Relaxed crystal structures

CaMn2Ge2 (I4/mmm), relaxed in r2SCAN:
{"group": "I4/mmm", "cell": {"a": 4.19, "c": 10.767}, "sites": [["Ca", "2a", 0, 0, 0], ["Mn", "4d", 0, 0.5, 0.25], ["Ge", "4e", 0, 0, 0.3825]]}

CaMn2Ge2 (I4/mmm), relaxed in PBEsol:
{"group": "I4/mmm", "cell": {"a": 3.925, "c": 10.816}, "sites": [["Ca", "2a", 0, 0, 0], ["Mn", "4d", 0, 0.5, 0.25], ["Ge", "4e", 0, 0, 0.3772]]}
